Relaxed structures from a DFT study of Ga on Ru's site at the basal ⟨a⟩ edge dislocation in Ru (P63/mmc)

They can include metastable forms and reference structures, such as a clean host or a free molecule. Learned potentials proposed many of the starting structures, and made any amorphous part.

The defect in the dipole's cell (GaRu743), relaxed in PBEsol with the first 498 atoms held:
744
Lattice="41.8698 0 0 0.0729 25.5336 2.3305 0 0 9.3219" pbc="T T T"
Ru 9.901 5.577 0.554
Ru 4.471 1.298 0.74
Ru 15.733 1.311 0.733
Ru 7.262 1.406 0.698
Ru 10.095 1.443 0.69
Ru 12.938 1.419 0.696
Ru 4.173 5.471 0.749
Ru 16.022 5.474 0.738
Ru 7.103 5.578 0.681
Ru 13.245 5.621 0.669
Ru 24.102 0.865 0.804
Ru 21.319 1.009 0.784
Ru 1.676 1.15 0.764
Ru 18.534 1.159 0.763
Ru 29.698 4.915 0.788
Ru 26.981 4.971 0.786
Ru 24.264 5.072 0.781
Ru 37.849 5.077 0.781
Ru 21.541 5.201 0.775
Ru 40.57 5.202 0.775
Ru 1.43 5.335 0.768
Ru 18.815 5.339 0.767
Ru 8.628 3.496 1.405
Ru 11.547 3.532 1.365
Ru 0.19 3.17 1.537
Ru 20.036 3.173 1.536
Ru 2.963 3.311 1.514
Ru 17.249 3.324 1.504
Ru 5.788 3.47 1.456
Ru 14.428 3.473 1.461
Ru 31.063 7.032 1.546
Ru 25.691 7.139 1.548
Ru 28.376 7.061 1.546
Ru 33.751 7.065 1.547
Ru 36.436 7.144 1.549
Ru 25.809 11.398 1.529
Ru 23.187 11.537 1.545
Ru 23.345 15.846 1.531
Ru 25.554 2.906 1.566
Ru 22.799 3.031 1.552
Ru 23.013 7.254 1.551
Ru 39.115 7.257 1.551
Ru 20.35 7.39 1.56
Ru 41.782 7.389 1.557
Ru 2.553 7.53 1.575
Ru 17.712 7.539 1.58
Ru 5.15 7.698 1.622
Ru 15.136 7.723 1.636
Ru 20.576 11.691 1.563
Ru 41.578 11.687 1.561
Ru 2.316 11.837 1.58
Ru 17.971 11.848 1.583
Ru 4.92 11.984 1.602
Ru 15.368 11.998 1.605
Ru 7.533 12.089 1.621
Ru 10.146 12.115 1.636
Ru 12.755 12.094 1.623
Ru 20.738 16.004 1.55
Ru 2.19 16.139 1.56
Ru 18.112 16.15 1.561
Ru 4.835 16.262 1.568
Ru 7.493 16.35 1.574
Ru 15.468 16.273 1.569
Ru 10.153 16.38 1.577
Ru 12.812 16.356 1.575
Ru 7.663 7.888 1.708
Ru 12.62 7.874 1.74
Ru 10.159 7.818 1.769
Ru 11.422 5.6 2.842
Ru 8.68 5.588 2.918
Ru 8.665 1.425 3.028
Ru 11.523 1.447 3.008
Ru 14.332 1.374 3.049
Ru 5.598 5.536 3.048
Ru 22.711 0.936 3.125
Ru 19.927 1.083 3.104
Ru 3.072 1.224 3.084
Ru 17.135 1.235 3.081
Ru 5.876 1.366 3.051
Ru 28.34 4.937 3.118
Ru 31.057 4.91 3.119
Ru 25.622 5.018 3.114
Ru 36.492 5.023 3.114
Ru 22.904 5.135 3.109
Ru 39.209 5.138 3.109
Ru 0.062 5.268 3.103
Ru 20.179 5.269 3.102
Ru 2.804 5.402 3.094
Ru 17.424 5.408 3.087
Ru 14.637 5.551 3.055
Ru 28.409 9.181 3.082
Ru 31.069 9.156 3.08
Ru 33.728 9.185 3.083
Ru 25.753 9.265 3.088
Ru 36.386 9.271 3.089
Ru 23.11 9.389 3.096
Ru 39.031 9.393 3.096
Ru 20.483 9.535 3.108
Ru 41.662 9.532 3.106
Ru 2.405 9.682 3.123
Ru 17.877 9.694 3.126
Ru 23.251 13.691 3.074
Ru 20.646 13.848 3.094
Ru 2.259 13.991 3.11
Ru 18.035 14.002 3.112
Ru 4.883 14.128 3.126
Ru 15.413 14.139 3.127
Ru 7.516 14.218 3.138
Ru 12.781 14.225 3.141
Ru 10.149 14.255 3.145
Ru 23.505 17.998 3.076
Ru 20.871 18.149 3.099
Ru 18.208 18.285 3.106
Ru 4.784 18.389 3.108
Ru 15.529 18.399 3.109
Ru 7.47 18.469 3.11
Ru 10.157 18.503 3.111
Ru 12.845 18.476 3.11
Ru 21.185 22.365 3.122
Ru 18.419 22.509 3.104
Ru 4.67 22.621 3.091
Ru 15.664 22.633 3.09
Ru 7.418 22.709 3.08
Ru 10.166 22.745 3.076
Ru 12.916 22.717 3.08
Ru 4.992 9.849 3.151
Ru 15.295 9.866 3.158
Ru 7.577 9.971 3.202
Ru 10.145 9.992 3.228
Ru 12.716 9.982 3.209
Ru 10.095 3.496 3.707
Ru 12.965 3.523 3.729
Ru 4.374 3.387 3.818
Ru 15.847 3.402 3.819
Ru 7.219 3.535 3.766
Ru 6.004 24.78 3.836
Ru 14.339 24.794 3.835
Ru 8.776 24.852 3.818
Ru 11.563 24.857 3.816
Ru 26.929 2.857 3.902
Ru 24.178 2.965 3.89
Ru 21.42 3.101 3.875
Ru 40.679 3.101 3.876
Ru 1.574 3.241 3.858
Ru 18.645 3.248 3.851
Ru 29.719 7.038 3.877
Ru 32.407 7.041 3.877
Ru 27.032 7.095 3.877
Ru 35.094 7.098 3.878
Ru 24.351 7.192 3.88
Ru 37.776 7.198 3.88
Ru 21.679 7.32 3.885
Ru 40.451 7.322 3.884
Ru 1.236 7.458 3.894
Ru 19.028 7.463 3.896
Ru 3.858 7.61 3.922
Ru 16.419 7.627 3.931
Ru 27.124 11.348 3.852
Ru 24.496 11.463 3.868
Ru 21.881 11.614 3.884
Ru 1.012 11.762 3.901
Ru 19.273 11.769 3.903
Ru 3.618 11.914 3.922
Ru 16.671 11.926 3.925
Ru 6.225 12.043 3.942
Ru 14.065 12.057 3.946
Ru 22.046 15.927 3.871
Ru 19.427 16.079 3.886
Ru 3.511 16.205 3.895
Ru 16.792 16.215 3.895
Ru 6.163 16.311 3.901
Ru 14.141 16.321 3.902
Ru 8.823 16.374 3.906
Ru 11.482 16.376 3.906
Ru 22.414 20.2 3.89
Ru 19.677 20.339 3.882
Ru 3.369 20.455 3.876
Ru 16.955 20.466 3.876
Ru 6.086 20.557 3.871
Ru 8.803 20.618 3.868
Ru 11.521 20.618 3.868
Ru 14.239 20.567 3.871
Ru 22.684 24.381 3.895
Ru 19.899 24.53 3.872
Ru 3.228 24.663 3.855
Ru 17.116 24.674 3.852
Ru 6.408 7.809 3.983
Ru 13.884 7.835 4.021
Ru 8.841 12.116 3.961
Ru 11.449 12.112 3.962
Ru 8.9 7.882 4.086
Ru 11.399 7.853 4.086
Ru 10.269 5.571 5.209
Ru 13.051 5.58 5.301
Ru 21.319 1.009 5.445
Ru 1.677 1.151 5.426
Ru 18.533 1.158 5.423
Ru 4.471 1.296 5.399
Ru 15.732 1.314 5.398
Ru 7.263 1.408 5.362
Ru 10.099 1.441 5.35
Ru 12.938 1.415 5.354
Ru 29.699 4.918 5.45
Ru 26.981 4.971 5.446
Ru 24.264 5.072 5.442
Ru 37.85 5.078 5.442
Ru 21.542 5.2 5.436
Ru 40.57 5.203 5.437
Ru 1.424 5.335 5.429
Ru 18.805 5.34 5.428
Ru 4.2 5.466 5.408
Ru 16.055 5.485 5.403
Ru 6.974 5.611 5.356
Ru 27.08 9.217 5.416
Ru 29.738 9.161 5.411
Ru 32.398 9.161 5.412
Ru 35.058 9.222 5.416
Ru 24.429 9.324 5.422
Ru 37.711 9.328 5.423
Ru 21.794 9.461 5.431
Ru 40.349 9.462 5.431
Ru 1.101 9.605 5.444
Ru 19.177 9.613 5.447
Ru 24.552 13.614 5.393
Ru 21.949 13.77 5.415
Ru 19.341 13.926 5.434
Ru 3.57 14.062 5.449
Ru 22.193 18.076 5.422
Ru 19.542 18.219 5.433
Ru 3.444 18.335 5.437
Ru 16.87 18.346 5.438
Ru 6.126 18.435 5.439
Ru 14.188 18.442 5.44
Ru 8.813 18.493 5.441
Ru 11.502 18.498 5.441
Ru 19.799 22.439 5.442
Ru 3.295 22.563 5.428
Ru 17.041 22.574 5.428
Ru 6.044 22.671 5.416
Ru 8.793 22.734 5.408
Ru 11.54 22.739 5.406
Ru 14.29 22.681 5.415
Ru 24.102 0.865 5.465
Ru 3.703 9.761 5.466
Ru 16.585 9.782 5.469
Ru 6.28 9.925 5.505
Ru 14.003 9.938 5.516
Ru 16.725 14.076 5.45
Ru 6.198 14.183 5.463
Ru 8.833 14.246 5.474
Ru 14.098 14.19 5.466
Ru 11.465 14.251 5.474
Ru 22.573 22.291 5.466
Ru 8.864 9.995 5.552
Ru 11.425 9.997 5.553
Ru 8.654 3.524 6.037
Ru 5.778 3.46 6.131
Ru 11.563 3.492 6.06
Ru 14.411 3.491 6.104
Ru 10.173 24.868 6.145
Ru 25.555 2.905 6.227
Ru 22.8 3.03 6.213
Ru 0.189 3.17 6.199
Ru 20.034 3.174 6.195
Ru 2.968 3.313 6.171
Ru 17.253 3.323 6.17
Ru 31.063 7.032 6.207
Ru 25.691 7.139 6.209
Ru 28.375 7.061 6.207
Ru 33.75 7.065 6.208
Ru 36.436 7.144 6.209
Ru 23.013 7.254 6.212
Ru 39.115 7.258 6.212
Ru 20.35 7.39 6.219
Ru 41.782 7.389 6.219
Ru 2.556 7.528 6.234
Ru 17.717 7.541 6.242
Ru 25.809 11.4 6.19
Ru 23.187 11.538 6.206
Ru 20.576 11.691 6.224
Ru 41.578 11.687 6.222
Ru 2.316 11.837 6.241
Ru 17.971 11.849 6.244
Ru 23.345 15.846 6.192
Ru 20.739 16.005 6.21
Ru 2.19 16.139 6.221
Ru 18.112 16.15 6.222
Ru 4.835 16.262 6.229
Ru 7.493 16.349 6.235
Ru 15.468 16.273 6.23
Ru 10.152 16.38 6.238
Ru 12.812 16.356 6.235
Ru 21.04 20.27 6.215
Ru 18.316 20.404 6.209
Ru 4.727 20.509 6.204
Ru 15.597 20.52 6.204
Ru 7.445 20.594 6.2
Ru 10.162 20.626 6.198
Ru 12.879 20.6 6.2
Ru 24.083 24.305 6.236
Ru 21.291 24.456 6.213
Ru 1.84 24.595 6.194
Ru 18.507 24.604 6.193
Ru 4.617 24.726 6.174
Ru 15.727 24.736 6.174
Ru 7.388 24.823 6.159
Ru 12.949 24.831 6.153
Ru 5.148 7.696 6.282
Ru 15.139 7.734 6.302
Ru 4.92 11.984 6.263
Ru 15.369 11.998 6.266
Ru 7.533 12.088 6.28
Ru 10.145 12.115 6.297
Ru 12.755 12.094 6.286
Ru 10.139 7.82 6.431
Ru 7.669 7.877 6.381
Ru 12.633 7.89 6.387
Ru 8.727 5.606 7.514
Ru 11.46 5.591 7.553
Ru 3.073 1.223 7.745
Ru 17.135 1.237 7.741
Ru 5.872 1.363 7.715
Ru 8.673 1.441 7.674
Ru 11.529 1.432 7.689
Ru 14.325 1.382 7.705
Ru 5.578 5.539 7.727
Ru 14.614 5.551 7.693
Ru 28.409 9.181 7.743
Ru 31.068 9.156 7.74
Ru 33.728 9.184 7.744
Ru 25.753 9.266 7.749
Ru 23.251 13.691 7.735
Ru 23.509 18.001 7.739
Ru 7.418 22.709 7.742
Ru 10.167 22.744 7.737
Ru 12.915 22.716 7.74
Ru 22.712 0.935 7.785
Ru 19.926 1.083 7.765
Ru 28.34 4.937 7.779
Ru 31.057 4.91 7.78
Ru 25.622 5.018 7.775
Ru 36.492 5.023 7.775
Ru 22.904 5.135 7.77
Ru 39.209 5.138 7.77
Ru 0.06 5.268 7.764
Ru 20.178 5.269 7.763
Ru 2.807 5.401 7.752
Ru 17.427 5.41 7.752
Ru 36.386 9.271 7.75
Ru 23.109 9.389 7.757
Ru 39.031 9.393 7.757
Ru 20.483 9.535 7.768
Ru 41.662 9.532 7.768
Ru 2.405 9.682 7.783
Ru 17.878 9.694 7.788
Ru 4.992 9.846 7.812
Ru 15.296 9.871 7.82
Ru 20.646 13.849 7.755
Ru 2.259 13.991 7.771
Ru 18.035 14.002 7.772
Ru 4.883 14.127 7.786
Ru 15.413 14.14 7.789
Ru 7.516 14.219 7.8
Ru 12.781 14.225 7.801
Ru 10.149 14.255 7.806
Ru 20.871 18.149 7.758
Ru 18.207 18.285 7.767
Ru 4.785 18.389 7.769
Ru 15.53 18.399 7.77
Ru 7.469 18.47 7.771
Ru 10.158 18.503 7.772
Ru 12.845 18.476 7.771
Ru 21.182 22.366 7.782
Ru 18.419 22.508 7.765
Ru 4.671 22.622 7.751
Ru 15.664 22.633 7.752
Ru 7.572 9.978 7.861
Ru 10.147 9.992 7.889
Ru 12.711 9.979 7.872
Ru 7.233 3.523 8.403
Ru 10.09 3.501 8.373
Ru 12.978 3.547 8.415
Ru 21.419 3.101 8.536
Ru 40.678 3.101 8.538
Ru 1.576 3.241 8.517
Ru 18.647 3.249 8.515
Ru 4.365 3.387 8.488
Ru 15.836 3.402 8.469
Ru 29.719 7.039 8.538
Ru 32.407 7.04 8.538
Ru 27.032 7.094 8.539
Ru 35.094 7.1 8.539
Ru 24.351 7.193 8.541
Ru 37.776 7.197 8.541
Ru 21.679 7.32 8.545
Ru 40.451 7.322 8.545
Ru 27.124 11.346 8.514
Ru 24.496 11.464 8.529
Ru 21.881 11.613 8.545
Ru 22.045 15.927 8.533
Ru 19.428 16.078 8.547
Ru 19.678 20.338 8.543
Ru 3.37 20.455 8.537
Ru 16.956 20.466 8.537
Ru 6.086 20.557 8.532
Ru 8.803 20.615 8.529
Ru 11.521 20.622 8.529
Ru 14.238 20.566 8.532
Ru 19.899 24.531 8.533
Ru 3.229 24.663 8.515
Ru 17.116 24.675 8.513
Ru 6.003 24.781 8.498
Ru 8.778 24.85 8.479
Ru 14.338 24.793 8.495
Ru 11.565 24.858 8.479
Ru 26.929 2.857 8.563
Ru 24.178 2.964 8.551
Ru 1.237 7.458 8.554
Ru 19.03 7.463 8.559
Ru 3.858 7.607 8.583
Ru 16.42 7.631 8.595
Ru 1.012 11.762 8.562
Ru 19.273 11.769 8.564
Ru 3.618 11.912 8.583
Ru 16.671 11.928 8.587
Ru 6.224 12.047 8.604
Ru 8.841 12.112 8.62
Ru 11.449 12.118 8.625
Ru 14.064 12.053 8.607
Ru 3.511 16.204 8.556
Ru 16.792 16.216 8.557
Ru 6.163 16.312 8.562
Ru 14.141 16.32 8.564
Ru 8.823 16.373 8.567
Ru 11.483 16.377 8.567
Ru 22.405 20.2 8.551
Ru 22.684 24.38 8.554
Ru 6.411 7.811 8.66
Ru 13.888 7.837 8.66
Ru 8.905 7.877 8.739
Ru 11.405 7.865 8.753
Ru 27.08 9.218 10.076
Ru 29.738 9.159 10.072
Ru 32.398 9.162 10.073
Ru 35.058 9.221 10.077
Ru 24.429 9.323 10.083
Ru 37.71 9.328 10.084
Ru 21.794 9.461 10.093
Ru 40.349 9.461 10.092
Ru 1.102 9.605 10.105
Ru 19.177 9.613 10.107
Ru 3.701 9.763 10.126
Ru 16.581 9.779 10.133
Ru 24.551 13.611 10.053
Ru 21.949 13.771 10.076
Ru 19.341 13.926 10.095
Ru 3.57 14.063 10.11
Ru 16.725 14.075 10.112
Ru 6.198 14.181 10.124
Ru 8.833 14.248 10.134
Ru 11.465 14.249 10.136
Ru 14.098 14.192 10.126
Ru 22.192 18.076 10.081
Ru 19.542 18.219 10.095
Ru 3.444 18.335 10.098
Ru 16.87 18.346 10.099
Ru 6.126 18.434 10.101
Ru 14.188 18.444 10.101
Ru 8.813 18.495 10.102
Ru 11.502 18.497 10.102
Ru 22.571 22.291 10.124
Ru 19.8 22.439 10.104
Ru 3.295 22.563 10.089
Ru 17.041 22.575 10.089
Ru 6.044 22.671 10.077
Ru 8.793 22.735 10.068
Ru 11.541 22.739 10.069
Ru 14.289 22.68 10.076
Ru 6.283 9.923 10.167
Ru 14.004 9.938 10.177
Ru 8.863 10.001 10.21
Ru 11.424 9.991 10.218
Ru 4.617 24.724 10.837
Ru 15.725 24.739 10.833
Ru 7.392 24.823 10.816
Ru 12.953 24.833 10.817
Ru 10.167 24.869 10.807
Ru 21.041 20.27 10.877
Ru 18.316 20.404 10.87
Ru 4.728 20.509 10.865
Ru 15.597 20.52 10.865
Ru 7.445 20.593 10.861
Ru 10.162 20.626 10.859
Ru 12.88 20.6 10.861
Ru 24.082 24.303 10.898
Ru 21.292 24.456 10.874
Ru 1.84 24.595 10.855
Ru 18.506 24.604 10.854
Ru 29.642 0.689 0.841
Ru 32.433 0.681 0.843
Ru 35.207 0.742 0.824
Ru 26.872 0.753 0.822
Ru 37.985 0.864 0.804
Ru 40.764 1.006 0.785
Ru 32.417 4.921 0.789
Ru 35.133 4.978 0.786
Ru 31.09 15.551 1.427
Ru 33.66 15.575 1.448
Ru 28.442 11.314 1.516
Ru 31.075 11.284 1.511
Ru 33.706 11.316 1.516
Ru 36.339 11.4 1.529
Ru 38.965 11.535 1.544
Ru 28.521 15.562 1.451
Ru 25.932 15.674 1.502
Ru 36.248 15.661 1.493
Ru 38.83 15.839 1.529
Ru 41.436 15.996 1.548
Ru 28.3 2.825 1.577
Ru 31.05 2.795 1.581
Ru 33.798 2.814 1.578
Ru 36.544 2.908 1.568
Ru 39.297 3.03 1.554
Ru 28.61 17.649 2.935
Ru 31.122 17.738 2.88
Ru 33.616 17.697 2.913
Ru 28.471 13.444 3.034
Ru 31.086 13.427 3.02
Ru 33.693 13.45 3.033
Ru 26.097 17.818 3.026
Ru 36.122 17.789 3.017
Ru 25.487 0.807 3.143
Ru 36.592 0.789 3.146
Ru 39.372 0.931 3.125
Ru 0.284 1.077 3.106
Ru 33.774 4.943 3.116
Ru 25.856 13.543 3.053
Ru 36.306 13.543 3.052
Ru 38.913 13.683 3.071
Ru 41.518 13.841 3.092
Ru 38.691 17.987 3.073
Ru 41.319 18.142 3.097
Ru 2.108 18.275 3.105
Ru 23.958 22.218 3.147
Ru 38.237 22.214 3.147
Ru 41.027 22.359 3.122
Ru 1.915 22.499 3.105
Ru 28.262 0.71 3.164
Ru 31.038 0.667 3.175
Ru 33.823 0.703 3.161
Ru 26.776 22.059 3.207
Ru 35.431 22.073 3.201
Ru 29.616 22.05 3.258
Ru 32.488 22.041 3.291
Ru 29.759 11.287 3.843
Ru 32.39 11.291 3.842
Ru 29.807 15.539 3.764
Ru 27.227 15.605 3.807
Ru 32.371 15.56 3.755
Ru 34.954 15.61 3.798
Ru 37.538 15.746 3.843
Ru 24.642 15.761 3.85
Ru 29.677 2.8 3.91
Ru 32.425 2.801 3.91
Ru 35.171 2.86 3.902
Ru 37.919 2.963 3.891
Ru 35.023 11.353 3.851
Ru 37.653 11.463 3.867
Ru 40.273 11.61 3.883
Ru 40.131 15.918 3.87
Ru 0.878 16.069 3.885
Ru 37.071 20.035 3.916
Ru 25.15 20.054 3.913
Ru 39.779 20.194 3.885
Ru 0.651 20.33 3.882
Ru 25.475 24.231 3.921
Ru 36.74 24.229 3.925
Ru 39.533 24.376 3.893
Ru 0.447 24.523 3.873
Ga 34.052 19.95 4.036
Ru 28.096 19.963 4
Ru 28.259 24.131 3.962
Ru 31.085 24.107 3.972
Ru 33.934 24.1 3.963
Ru 30.809 19.938 4.132
Ru 29.847 17.665 5.235
Ru 32.347 17.674 5.231
Ru 32.386 13.427 5.349
Ru 27.354 17.71 5.312
Ru 34.854 17.703 5.309
Ru 40.763 1.005 5.445
Ru 32.417 4.916 5.449
Ru 35.133 4.974 5.447
Ru 29.778 13.426 5.355
Ru 27.16 13.482 5.372
Ru 35.002 13.487 5.37
Ru 37.61 13.612 5.391
Ru 40.214 13.764 5.413
Ru 0.954 13.916 5.432
Ru 24.809 17.915 5.391
Ru 37.393 17.904 5.386
Ru 39.996 18.068 5.422
Ru 0.774 18.21 5.432
Ru 0.536 22.431 5.443
Ru 29.646 0.686 5.5
Ru 32.434 0.681 5.502
Ru 35.208 0.742 5.484
Ru 26.873 0.75 5.482
Ru 37.982 0.861 5.465
Ru 25.361 22.139 5.496
Ru 36.829 22.127 5.502
Ru 39.635 22.286 5.465
Ru 28.215 22.019 5.582
Ru 31.087 22.035 5.605
Ru 33.951 22.011 5.569
Ru 28.513 15.552 6.116
Ru 31.093 15.556 6.085
Ru 33.656 15.559 6.102
Ru 28.3 2.825 6.236
Ru 31.05 2.792 6.241
Ru 33.798 2.822 6.24
Ru 36.545 2.906 6.227
Ru 39.297 3.03 6.214
Ru 28.442 11.314 6.177
Ru 31.075 11.283 6.171
Ru 33.706 11.315 6.177
Ru 36.339 11.399 6.189
Ru 38.964 11.536 6.205
Ru 25.933 15.677 6.163
Ru 36.242 15.677 6.153
Ru 38.829 15.84 6.191
Ru 41.436 15.996 6.209
Ru 23.787 20.129 6.23
Ru 38.406 20.124 6.23
Ru 41.158 20.262 6.214
Ru 2.009 20.395 6.21
Ru 38.133 24.292 6.238
Ru 40.926 24.449 6.215
Ru 26.565 19.99 6.262
Ru 35.654 19.959 6.286
Ru 29.678 24.09 6.307
Ru 32.528 24.111 6.294
Ru 26.871 24.17 6.269
Ru 35.329 24.157 6.276
Ru 29.676 19.936 6.478
Ru 32.365 19.919 6.483
Ru 31.09 17.722 7.548
Ru 28.616 17.657 7.591
Ru 33.595 17.651 7.584
Ru 28.469 13.443 7.696
Ru 31.082 13.423 7.68
Ru 33.69 13.447 7.691
Ru 25.855 13.543 7.713
Ru 36.307 13.538 7.709
Ru 38.912 13.685 7.733
Ru 26.095 17.823 7.688
Ru 36.105 17.79 7.686
Ru 38.683 17.991 7.735
Ru 28.257 0.714 7.821
Ru 31.041 0.674 7.834
Ru 33.821 0.704 7.827
Ru 25.487 0.804 7.806
Ru 36.594 0.801 7.803
Ru 39.374 0.933 7.785
Ru 0.284 1.077 7.767
Ru 33.775 4.939 7.779
Ru 41.518 13.841 7.753
Ru 41.317 18.142 7.758
Ru 2.108 18.275 7.766
Ru 23.961 22.216 7.812
Ru 38.239 22.21 7.81
Ru 41.022 22.358 7.782
Ru 1.916 22.499 7.766
Ru 29.635 22.018 7.949
Ru 35.38 22.028 7.872
Ru 26.771 22.07 7.855
Ru 32.54 22.052 7.925
Ru 29.806 15.54 8.424
Ru 32.369 15.548 8.425
Ru 29.759 11.29 8.503
Ru 32.39 11.289 8.504
Ru 35.023 11.354 8.513
Ru 37.653 11.464 8.527
Ru 40.273 11.61 8.544
Ru 27.222 15.601 8.469
Ru 34.949 15.596 8.459
Ru 24.644 15.764 8.509
Ru 37.536 15.751 8.504
Ru 40.13 15.919 8.531
Ru 0.877 16.07 8.547
Ru 39.787 20.192 8.55
Ru 0.648 20.33 8.542
Ru 0.446 24.523 8.534
Ru 29.675 2.802 8.57
Ru 32.424 2.801 8.573
Ru 35.172 2.859 8.566
Ru 37.92 2.966 8.551
Ru 27.951 19.92 8.645
Ru 25.181 20.063 8.577
Ru 37.014 20.053 8.575
Ru 28.263 24.128 8.62
Ru 31.094 24.101 8.631
Ru 33.94 24.117 8.631
Ru 25.475 24.233 8.584
Ru 36.727 24.215 8.582
Ru 39.534 24.374 8.556
Ru 33.949 19.953 8.718
Ru 31.229 19.976 8.789
Ru 29.846 17.658 9.891
Ru 32.36 17.704 9.897
Ru 34.85 17.691 9.945
Ru 29.779 13.42 10.016
Ru 32.388 13.432 10.015
Ru 27.161 13.486 10.035
Ru 35 13.487 10.034
Ru 27.352 17.711 9.986
Ru 37.389 17.903 10.039
Ru 37.611 13.608 10.051
Ru 40.215 13.765 10.074
Ru 0.954 13.916 10.093
Ru 24.809 17.912 10.051
Ru 39.995 18.07 10.081
Ru 0.774 18.21 10.093
Ru 39.633 22.285 10.126
Ru 0.537 22.431 10.103
Ru 28.208 22.003 10.219
Ru 25.367 22.14 10.167
Ru 36.832 22.129 10.163
Ru 33.959 22.016 10.266
Ru 31.067 22.06 10.272
Ru 26.587 19.993 10.943
Ru 35.63 19.951 10.903
Ru 23.784 20.127 10.888
Ru 38.403 20.122 10.889
Ru 41.159 20.263 10.876
Ru 2.008 20.394 10.87
Ru 26.876 24.166 10.932
Ru 35.335 24.165 10.931
Ru 38.133 24.3 10.896
Ru 40.926 24.45 10.876
Ru 29.661 24.121 10.955
Ru 32.521 24.102 10.965
Ru 29.645 19.955 11.073
Ru 32.367 19.954 11.121
